Relaxed structures from a DFT study of Ti(C6H6)2 adsorbed on Si-terminated C54-TiSi2(111) precovered with 15.4 Si per nm²

They can include metastable forms and reference structures, such as a clean host or a free molecule. Learned potentials proposed many of the starting structures, and made any amorphous part.

A slab (C12H12Si92Ti33), relaxed in rev-vdW-DF2 with the first 40 atoms held:
149
Lattice="13.9682 0 0 -5.9337 13.0041 0 0 0 27.5" pbc="T T F"
Si 10.981 0.555 6
Si 1.509 2.181 6
Si 6.006 3.806 6
Si 10.502 5.432 6
Si 1.03 7.057 6
Si 5.526 8.683 6
Si -3.946 10.308 6
Si 0.551 11.934 6
Si 8.08 1.548 6.934
Si -1.392 3.174 6.934
Si 3.104 4.799 6.934
Si 7.601 6.425 6.934
Si -1.871 8.05 6.934
Si 2.625 9.676 6.934
Si 7.122 11.301 6.934
Si -2.35 12.927 6.934
Ti 13.449 0.798 7.256
Ti 3.977 2.423 7.256
Ti 8.473 4.049 7.256
Ti -0.999 5.674 7.256
Ti 3.498 7.3 7.256
Ti 7.994 8.925 7.256
Ti -1.478 10.551 7.256
Ti 3.019 12.176 7.256
Ti 6.051 0.165 8.19
Ti 10.548 1.791 8.19
Ti 1.076 3.416 8.19
Ti 5.572 5.042 8.19
Ti 10.068 6.667 8.19
Ti 0.597 8.293 8.19
Ti 5.093 9.918 8.19
Ti -4.379 11.544 8.19
Si 1.948 1.04 8.512
Si 6.445 2.666 8.512
Si 10.941 4.291 8.512
Si 1.469 5.917 8.512
Si 5.965 7.542 8.512
Si -3.506 9.168 8.512
Si 0.99 10.793 8.512
Si 5.486 12.419 8.512
Si 8.507 0.44 9.409
Si 13.002 2.062 9.42
Si 3.513 3.687 9.437
Si 8.034 5.313 9.417
Si -1.437 6.938 9.434
Si 3.05 8.584 9.411
Si 7.553 10.185 9.429
Si -1.924 11.811 9.432
Si 4.305 1.293 9.726
Si 8.804 2.927 9.668
Si -0.656 4.55 9.705
Si 3.834 6.192 9.679
Si 8.337 7.796 9.705
Si -1.139 9.422 9.695
Si 3.353 11.073 9.68
Si 7.851 12.672 9.709
Si 5.947 3.871 10.611
Si 0.994 7.124 10.626
Si 5.461 8.739 10.623
Si -4.022 10.357 10.63
Si 10.918 0.62 10.653
Si 1.418 2.232 10.662
Si 10.46 5.488 10.671
Si 0.55 12.002 10.785
Ti 6.781 1.499 10.928
Ti 11.28 3.107 10.98
Ti 6.327 6.359 10.986
Ti -3.136 7.971 11.031
Ti 1.362 9.627 11.013
Ti 5.847 11.22 11.005
Ti -3.62 12.855 11.037
Ti 1.831 4.718 11.079
Ti 8.399 4.105 11.929
Ti 3.41 7.405 11.912
Ti -1.597 10.596 11.933
Ti 3.01 12.3 11.927
Ti 13.32 0.876 11.95
Ti 3.854 2.494 12.023
Ti -1.029 5.79 11.963
Ti 7.904 8.982 11.96
Si 4.79 0.12 12.145
Si 9.191 1.761 12.081
Si -0.244 3.395 12.124
Si 4.284 5.066 12.058
Si -0.669 8.314 12.103
Si 3.819 9.924 12.062
Si 8.784 6.631 12.156
Si 8.293 11.54 12.166
Si 6.439 2.648 13.116
Si 1.937 1.105 13.228
Si 11.04 4.388 13.167
Si 1.496 6.103 13.153
Si 5.96 7.608 13.152
Si -3.562 9.231 13.164
Si 5.462 12.465 13.19
Si 6.602 5.176 13.296
Si 1.319 11.023 13.289
Si 1.655 8.633 13.438
Si 6.107 10.083 13.402
Si -3.337 11.692 13.422
Si 11.561 2.094 13.51
Si -2.627 6.85 13.577
Si 1.995 3.625 13.653
Si 4.566 3.901 14.22
Si -0.081 2.141 14.302
Si 9.129 5.263 14.348
Si 3.966 8.928 14.33
Si -0.664 11.706 14.326
Si 9.554 1.063 14.362
Si 4.014 6.476 14.421
Si -1.395 9.455 14.442
Si 8.494 10.259 14.432
Si 4.458 0.97 14.533
Si 8.321 7.771 14.502
Si 7.816 12.752 14.493
Si -0.161 7.248 14.586
Si 3.47 11.725 14.603
Si 8.24 3.024 14.685
H -0.799 4.319 15.297
Si 6.374 6.377 15.337
Si 2.09 5.413 15.389
Si -3.353 8.208 15.426
Si 5.929 11.366 15.44
Si -3.614 12.934 15.398
Si 5.963 2.553 15.642
H 1.238 9.219 16.111
H -2.55 5.812 16.235
C -0.784 4.547 16.364
H 3.182 7.82 16.694
H 0.886 3.226 16.788
C -1.769 5.418 16.885
C 1.208 8.609 17.016
C 0.186 3.954 17.2
Ti 0.396 6.36 17.34
C 2.312 7.823 17.352
H -0.827 9.217 17.56
C 0.039 8.616 17.833
C -1.747 5.744 18.243
C 2.309 7.005 18.516
C 0.249 4.319 18.552
H -2.499 6.421 18.652
H 3.175 6.397 18.77
C -0.731 5.21 19.071
C 0.126 7.972 19.088
H 1.011 3.894 19.204
C 1.238 7.179 19.424
H -0.716 8.03 19.779
H -0.72 5.459 20.13
H 1.251 6.652 20.378

A slab (C12H12Si92Ti33), relaxed in rev-vdW-DF2 with the first 40 atoms held:
149
Lattice="13.9682 0 0 -5.9337 13.0041 0 0 0 27.5" pbc="T T F"
Si 10.981 0.555 6
Si 1.509 2.181 6
Si 6.006 3.806 6
Si 10.502 5.432 6
Si 1.03 7.057 6
Si 5.526 8.683 6
Si -3.946 10.308 6
Si 0.551 11.934 6
Si 8.08 1.548 6.934
Si -1.392 3.174 6.934
Si 3.104 4.799 6.934
Si 7.601 6.425 6.934
Si -1.871 8.05 6.934
Si 2.625 9.676 6.934
Si 7.122 11.301 6.934
Si -2.35 12.927 6.934
Ti 13.449 0.798 7.256
Ti 3.977 2.423 7.256
Ti 8.473 4.049 7.256
Ti -0.999 5.674 7.256
Ti 3.498 7.3 7.256
Ti 7.994 8.925 7.256
Ti -1.478 10.551 7.256
Ti 3.019 12.176 7.256
Ti 6.051 0.165 8.19
Ti 10.548 1.791 8.19
Ti 1.076 3.416 8.19
Ti 5.572 5.042 8.19
Ti 10.068 6.667 8.19
Ti 0.597 8.293 8.19
Ti 5.093 9.918 8.19
Ti -4.379 11.544 8.19
Si 1.948 1.04 8.512
Si 6.445 2.666 8.512
Si 10.941 4.291 8.512
Si 1.469 5.917 8.512
Si 5.965 7.542 8.512
Si -3.506 9.168 8.512
Si 0.99 10.793 8.512
Si 5.486 12.419 8.512
Si 8.496 0.454 9.409
Si 13.008 2.063 9.426
Si 3.508 3.7 9.445
Si 8.041 5.32 9.409
Si -1.425 6.932 9.422
Si 3.051 8.577 9.412
Si 7.555 10.186 9.422
Si -1.931 11.815 9.431
Si 4.313 1.303 9.728
Si 8.811 2.927 9.667
Si -0.655 4.553 9.697
Si 3.846 6.192 9.69
Si 8.342 7.788 9.712
Si -1.146 9.425 9.674
Si 3.341 11.078 9.676
Si 7.847 12.679 9.711
Si 5.946 3.869 10.645
Si 0.996 7.112 10.648
Si 5.467 8.739 10.623
Si -4.04 10.352 10.634
Si 10.903 0.629 10.657
Si 1.438 2.24 10.67
Si 10.444 5.494 10.659
Si 0.555 12.009 10.757
Ti 6.785 1.514 10.992
Ti 11.287 3.113 10.994
Ti 6.358 6.354 10.999
Ti -3.123 7.971 10.986
Ti 1.345 9.623 10.977
Ti 5.847 11.228 10.989
Ti 1.831 4.737 11.112
Ti -3.631 12.843 11.053
Ti 8.375 4.171 11.864
Ti -1.054 5.762 11.943
Ti 3.428 7.405 11.931
Ti 7.883 9.011 11.936
Ti -1.594 10.573 11.916
Ti 2.987 12.315 11.936
Ti 13.304 0.896 11.965
Si 3.801 9.934 12.037
Si 4.766 0.072 12.102
Si 9.18 1.799 12.078
Ti 3.939 2.45 12.064
Si -0.244 3.384 12.121
Si 4.312 5.047 12.054
Si -0.655 8.274 12.12
Si 8.823 6.678 12.208
Si 8.276 11.553 12.159
Si 5.909 7.621 13.123
Si -3.574 9.166 13.14
Si 1.884 1.093 13.234
Si 10.821 4.364 13.161
Si 1.197 11.027 13.189
Si 5.464 12.49 13.174
Si 6.671 2.67 13.293
Si 1.701 6.052 13.344
Si 6.676 5.199 13.419
Si -2.796 6.767 13.432
Si 1.629 8.654 13.406
Si 6.055 10.088 13.384
Si -3.385 11.612 13.42
Si 11.516 2.122 13.556
Si 2.055 3.577 13.55
Si 9.452 1.076 14.337
Si 4.516 3.976 14.269
Si -0.249 7.186 14.327
Si -0.773 11.626 14.291
Si -0.171 2.395 14.397
Si 3.86 9.111 14.407
Si 8.362 10.348 14.406
Si 4.313 0.902 14.47
Si 8.944 4.905 14.54
Si 4 6.693 14.529
Si 8.413 7.922 14.463
Si -1.474 9.368 14.512
Si 3.469 11.709 14.492
Si 7.863 12.981 14.507
Si 6.405 6.648 15.316
Si -3.302 7.898 15.432
Si 6.041 11.461 15.42
Si -3.686 12.86 15.394
Si 8.095 2.728 15.454
Si 2.501 5.033 15.537
Si 5.624 2.421 15.701
H 1.268 12.852 15.876
C 7.179 0.052 16.95
H 7.813 5.098 16.987
H 9.342 0.263 17.098
H -0.917 12.84 17.084
H 5.367 4.842 17.206
C 5.937 0.062 17.624
C 8.395 0.308 17.634
C 7.407 4.532 17.829
C 6.022 4.384 17.949
Ti 6.97 2.196 18.001
H 9.379 4.068 18.659
C 8.303 3.942 18.765
C 5.897 0.346 18.999
C 8.36 0.551 19.012
C 5.459 3.632 19.02
H 4.38 3.524 19.116
H 4.946 0.356 19.53
H 9.285 0.73 19.559
C 7.116 0.553 19.694
C 7.733 3.372 19.926
C 6.338 3.228 20.054
H 8.382 2.977 20.709
H 7.099 0.725 20.768
H 5.934 2.734 20.937

A slab (C12H12Si92Ti33), relaxed in rev-vdW-DF2 with the first 40 atoms held:
149
Lattice="13.9682 0 0 -5.9337 13.0041 0 0 0 27.5" pbc="T T F"
Si 10.981 0.555 6
Si 1.509 2.181 6
Si 6.006 3.806 6
Si 10.502 5.432 6
Si 1.03 7.057 6
Si 5.526 8.683 6
Si -3.946 10.308 6
Si 0.551 11.934 6
Si 8.08 1.548 6.934
Si -1.392 3.174 6.934
Si 3.104 4.799 6.934
Si 7.601 6.425 6.934
Si -1.871 8.05 6.934
Si 2.625 9.676 6.934
Si 7.122 11.301 6.934
Si -2.35 12.927 6.934
Ti 13.449 0.798 7.256
Ti 3.977 2.423 7.256
Ti 8.473 4.049 7.256
Ti -0.999 5.674 7.256
Ti 3.498 7.3 7.256
Ti 7.994 8.925 7.256
Ti -1.478 10.551 7.256
Ti 3.019 12.176 7.256
Ti 6.051 0.165 8.19
Ti 10.548 1.791 8.19
Ti 1.076 3.416 8.19
Ti 5.572 5.042 8.19
Ti 10.068 6.667 8.19
Ti 0.597 8.293 8.19
Ti 5.093 9.918 8.19
Ti -4.379 11.544 8.19
Si 1.948 1.04 8.512
Si 6.445 2.666 8.512
Si 10.941 4.291 8.512
Si 1.469 5.917 8.512
Si 5.965 7.542 8.512
Si -3.506 9.168 8.512
Si 0.99 10.793 8.512
Si 5.486 12.419 8.512
Si 8.507 0.44 9.409
Si 13.002 2.062 9.42
Si 3.513 3.688 9.437
Si 8.034 5.313 9.417
Si -1.437 6.938 9.434
Si 3.05 8.584 9.411
Si 7.553 10.185 9.429
Si -1.924 11.811 9.431
Si 4.305 1.294 9.726
Si 8.805 2.927 9.668
Si -0.656 4.55 9.704
Si 3.834 6.192 9.679
Si 8.337 7.795 9.706
Si -1.139 9.422 9.695
Si 3.353 11.073 9.68
Si 7.851 12.672 9.709
Si 5.946 3.871 10.611
Si 0.994 7.124 10.626
Si 5.461 8.739 10.623
Si -4.022 10.356 10.63
Si 10.919 0.62 10.653
Si 1.418 2.232 10.661
Si 10.46 5.488 10.671
Si 0.55 12.002 10.784
Ti 6.781 1.499 10.928
Ti 11.28 3.106 10.98
Ti 6.327 6.359 10.986
Ti -3.136 7.971 11.031
Ti 1.362 9.627 11.012
Ti 5.847 11.22 11.006
Ti -3.62 12.855 11.037
Ti 1.831 4.718 11.078
Ti 8.399 4.104 11.929
Ti 3.41 7.406 11.912
Ti -1.597 10.597 11.934
Ti 3.01 12.3 11.928
Ti 13.32 0.876 11.95
Ti 3.854 2.495 12.023
Ti -1.029 5.789 11.963
Ti 7.904 8.982 11.96
Si 4.79 0.121 12.144
Si 9.191 1.761 12.081
Si -0.244 3.395 12.124
Si 4.284 5.067 12.058
Si -0.669 8.313 12.103
Si 3.818 9.924 12.062
Si 8.784 6.631 12.157
Si 8.293 11.54 12.165
Si 6.437 2.648 13.116
Si 1.937 1.105 13.227
Si 11.04 4.387 13.167
Si 1.497 6.105 13.153
Si 5.961 7.607 13.151
Si -3.562 9.231 13.165
Si 5.462 12.465 13.191
Si 6.602 5.176 13.296
Si 1.314 11.024 13.285
Si 1.655 8.634 13.439
Si 6.106 10.081 13.403
Si -3.337 11.692 13.422
Si 11.562 2.094 13.51
Si -2.627 6.85 13.576
Si 1.994 3.626 13.652
Si 4.565 3.901 14.221
Si -0.081 2.14 14.302
Si 9.129 5.263 14.349
Si 3.964 8.93 14.33
Si -0.666 11.706 14.327
Si 9.555 1.061 14.362
Si 4.014 6.48 14.422
Si -1.394 9.454 14.443
Si 8.493 10.259 14.432
Si 4.459 0.972 14.532
Si 8.321 7.771 14.502
Si 7.816 12.752 14.493
Si -0.161 7.248 14.587
Si 3.469 11.722 14.601
Si 8.241 3.022 14.681
H -0.795 4.316 15.295
Si 6.375 6.378 15.337
Si 2.091 5.414 15.388
Si -3.353 8.206 15.426
Si 5.93 11.365 15.44
Si -3.614 12.935 15.398
Si 5.964 2.554 15.642
H 1.234 9.219 16.114
H -2.549 5.807 16.229
C -0.782 4.544 16.362
H 3.179 7.82 16.692
H 0.887 3.223 16.79
C -1.769 5.415 16.881
C 1.206 8.607 17.018
C 0.186 3.951 17.2
Ti 0.396 6.357 17.34
C 2.311 7.821 17.351
H -0.828 9.214 17.566
C 0.039 8.612 17.837
C -1.749 5.742 18.239
C 2.309 7.001 18.514
C 0.246 4.316 18.552
H -2.501 6.419 18.646
H 3.176 6.393 18.765
C -0.735 5.208 19.068
C 0.127 7.966 19.091
H 1.006 3.891 19.206
C 1.24 7.173 19.424
H -0.714 8.022 19.783
H -0.724 5.458 20.127
H 1.254 6.644 20.376

A slab (C12H12Si92Ti33), relaxed in rev-vdW-DF2 with the first 40 atoms held:
149
Lattice="13.9682 0 0 -5.9337 13.0041 0 0 0 27.5" pbc="T T F"
Si 10.981 0.555 6
Si 1.509 2.181 6
Si 6.006 3.806 6
Si 10.502 5.432 6
Si 1.03 7.057 6
Si 5.526 8.683 6
Si -3.946 10.308 6
Si 0.551 11.934 6
Si 8.08 1.548 6.934
Si -1.392 3.174 6.934
Si 3.104 4.799 6.934
Si 7.601 6.425 6.934
Si -1.871 8.05 6.934
Si 2.625 9.676 6.934
Si 7.122 11.301 6.934
Si -2.35 12.927 6.934
Ti 13.449 0.798 7.256
Ti 3.977 2.423 7.256
Ti 8.473 4.049 7.256
Ti -0.999 5.674 7.256
Ti 3.498 7.3 7.256
Ti 7.994 8.925 7.256
Ti -1.478 10.551 7.256
Ti 3.019 12.176 7.256
Ti 6.051 0.165 8.19
Ti 10.548 1.791 8.19
Ti 1.076 3.416 8.19
Ti 5.572 5.042 8.19
Ti 10.068 6.667 8.19
Ti 0.597 8.293 8.19
Ti 5.093 9.918 8.19
Ti -4.379 11.544 8.19
Si 1.948 1.04 8.512
Si 6.445 2.666 8.512
Si 10.941 4.291 8.512
Si 1.469 5.917 8.512
Si 5.965 7.542 8.512
Si -3.506 9.168 8.512
Si 0.99 10.793 8.512
Si 5.486 12.419 8.512
Si 8.508 0.44 9.409
Si 13.003 2.062 9.42
Si 3.513 3.688 9.437
Si 8.034 5.313 9.417
Si -1.437 6.938 9.433
Si 3.051 8.583 9.41
Si 7.553 10.185 9.429
Si -1.925 11.812 9.431
Si 4.305 1.294 9.726
Si 8.805 2.927 9.669
Si -0.656 4.55 9.705
Si 3.834 6.192 9.679
Si 8.337 7.795 9.706
Si -1.14 9.423 9.694
Si 3.353 11.073 9.68
Si 7.851 12.672 9.71
Si 5.945 3.871 10.611
Si 0.994 7.123 10.626
Si 5.46 8.739 10.623
Si -4.022 10.357 10.63
Si 10.919 0.62 10.653
Si 1.418 2.232 10.661
Si 10.459 5.488 10.672
Si 0.55 12.003 10.782
Ti 6.782 1.5 10.928
Ti 11.281 3.107 10.982
Ti 6.327 6.359 10.987
Ti -3.137 7.971 11.03
Ti 1.36 9.627 11.009
Ti 5.847 11.22 11.006
Ti -3.62 12.855 11.037
Ti 1.832 4.718 11.079
Ti 8.398 4.105 11.929
Ti 3.41 7.406 11.911
Ti -1.595 10.597 11.934
Ti 3.01 12.3 11.928
Ti 13.321 0.876 11.951
Ti 3.853 2.495 12.023
Ti -1.029 5.789 11.963
Ti 7.903 8.983 11.96
Si 4.79 0.121 12.143
Si 9.192 1.762 12.083
Si -0.243 3.394 12.127
Si 4.284 5.066 12.059
Si -0.67 8.312 12.1
Si 3.818 9.925 12.063
Si 8.785 6.631 12.158
Si 8.293 11.54 12.166
Si 6.435 2.649 13.116
Si 1.937 1.105 13.228
Si 11.04 4.387 13.168
Si 1.499 6.105 13.154
Si 5.958 7.608 13.152
Si -3.563 9.232 13.163
Si 5.463 12.465 13.191
Si 6.6 5.178 13.298
Si 1.304 11.026 13.276
Si 1.655 8.636 13.43
Si 6.104 10.08 13.405
Si -3.334 11.692 13.423
Si 11.562 2.093 13.511
Si -2.627 6.852 13.573
Si 1.993 3.626 13.654
Si 4.564 3.902 14.223
Si -0.081 2.141 14.306
Si 3.957 8.934 14.336
Si -0.668 11.707 14.332
Si 9.555 1.058 14.364
Si 9.129 5.263 14.351
Si 4.012 6.485 14.424
Si -1.394 9.453 14.44
Si 8.491 10.259 14.433
Si 4.462 0.977 14.53
Si 8.32 7.773 14.503
Si 7.82 12.751 14.491
Si -0.159 7.247 14.583
Si 3.466 11.717 14.595
Si 8.242 3.022 14.679
H -0.776 4.309 15.305
Si 6.373 6.381 15.338
Si 2.092 5.416 15.392
Si -3.352 8.204 15.424
Si 5.93 11.369 15.44
Si -3.608 12.937 15.398
Si 5.966 2.557 15.645
H 1.388 9.159 16.074
H -2.539 5.802 16.212
C -0.772 4.545 16.37
H 0.897 3.231 16.82
H 3.259 7.728 16.805
C -1.764 5.418 16.874
C 1.293 8.58 16.994
C 0.191 3.961 17.22
Ti 0.395 6.368 17.342
C 2.355 7.776 17.414
H -0.745 9.274 17.412
C 0.084 8.654 17.751
C -1.756 5.757 18.229
C 0.239 4.336 18.57
H -2.515 6.433 18.625
C 2.259 6.993 18.595
H 3.09 6.37 18.918
C 0.079 8.05 19.023
C -0.749 5.229 19.071
H 0.994 3.917 19.234
C 1.143 7.229 19.439
H -0.797 8.155 19.665
H -0.753 5.482 20.129
H 1.094 6.739 20.41

A slab (Si92Ti32), relaxed in rev-vdW-DF2 with the first 40 atoms held:
124
Lattice="13.9682 0 0 -5.9337 13.0041 0 0 0 27.5" pbc="T T F"
Si 10.981 0.555 6
Si 1.509 2.181 6
Si 6.006 3.806 6
Si 10.502 5.432 6
Si 1.03 7.057 6
Si 5.526 8.683 6
Si -3.946 10.308 6
Si 0.551 11.934 6
Si 8.08 1.548 6.934
Si -1.392 3.174 6.934
Si 3.104 4.799 6.934
Si 7.601 6.425 6.934
Si -1.871 8.05 6.934
Si 2.625 9.676 6.934
Si 7.122 11.301 6.934
Si -2.35 12.927 6.934
Ti 13.449 0.798 7.256
Ti 3.977 2.423 7.256
Ti 8.473 4.049 7.256
Ti -0.999 5.674 7.256
Ti 3.498 7.3 7.256
Ti 7.994 8.925 7.256
Ti -1.478 10.551 7.256
Ti 3.019 12.176 7.256
Ti 6.051 0.165 8.19
Ti 10.548 1.791 8.19
Ti 1.076 3.416 8.19
Ti 5.572 5.042 8.19
Ti 10.068 6.667 8.19
Ti 0.597 8.293 8.19
Ti 5.093 9.918 8.19
Ti -4.379 11.544 8.19
Si 1.948 1.04 8.512
Si 6.445 2.666 8.512
Si 10.941 4.291 8.512
Si 1.469 5.917 8.512
Si 5.965 7.542 8.512
Si -3.506 9.168 8.512
Si 0.99 10.793 8.512
Si 5.486 12.419 8.512
Si 8.506 0.444 9.411
Si 13.003 2.06 9.421
Si 3.507 3.695 9.439
Si 8.031 5.317 9.412
Si -1.429 6.936 9.427
Si 3.055 8.575 9.411
Si 7.556 10.188 9.429
Si -1.93 11.804 9.434
Si 4.303 1.286 9.72
Si 8.797 2.931 9.678
Si -0.66 4.548 9.694
Si 3.84 6.191 9.681
Si 8.338 7.795 9.709
Si -1.14 9.421 9.684
Si 3.348 11.072 9.68
Si 7.854 12.677 9.715
Si 5.931 3.874 10.62
Si 0.995 7.118 10.645
Si 5.466 8.744 10.629
Si -4.029 10.35 10.639
Si 10.915 0.622 10.655
Si 1.435 2.237 10.664
Si 10.444 5.484 10.676
Si 0.546 12.003 10.778
Ti 6.769 1.498 10.93
Ti 11.282 3.106 10.987
Ti 6.335 6.362 10.98
Ti -3.129 7.963 11.015
Ti 1.356 9.625 10.978
Ti 5.851 11.228 11.003
Ti 1.831 4.737 11.096
Ti -3.621 12.845 11.05
Ti 8.36 4.122 11.949
Ti -1.026 5.775 11.937
Ti 3.423 7.411 11.912
Ti -1.593 10.579 11.921
Ti 3.009 12.3 11.94
Ti 13.32 0.89 11.966
Ti 3.885 2.467 12.001
Si 4.303 5.049 12.044
Ti 7.894 8.994 11.956
Si 4.768 0.096 12.135
Si 9.176 1.767 12.078
Si -0.243 3.388 12.116
Si -0.64 8.291 12.136
Si 3.815 9.929 12.052
Si 8.78 6.646 12.171
Si 8.29 11.547 12.176
Si 6.46 2.659 13.118
Si 5.909 7.615 13.135
Si 1.895 1.092 13.241
Si 10.998 4.385 13.16
Si -3.578 9.173 13.172
Si 1.227 11.033 13.196
Si 5.479 12.476 13.196
Si 1.718 6.055 13.329
Si 6.552 5.223 13.351
Si 1.651 8.662 13.402
Si 6.079 10.085 13.414
Si -3.334 11.643 13.443
Si 11.561 2.11 13.525
Si 2.055 3.585 13.537
Si -2.674 6.806 13.481
Si 4.495 3.968 14.259
Si -0.707 11.63 14.344
Si 9.541 1.087 14.368
Si -0.131 2.361 14.395
Si 9.112 5.271 14.384
Si -0.196 7.212 14.362
Si 3.848 9.145 14.424
Si 8.433 10.342 14.42
Si 4.465 0.906 14.538
Si 8.363 7.883 14.495
Si -1.454 9.385 14.515
Si 7.862 12.93 14.506
Si 4.023 6.751 14.557
Si 3.467 11.738 14.562
Si 8.203 3.032 14.762
Si 6.419 6.508 15.36
Si -3.309 7.951 15.449
Si 6.022 11.452 15.443
Si -3.624 12.929 15.395
Si 2.545 5.054 15.542
Si 5.914 2.539 15.594
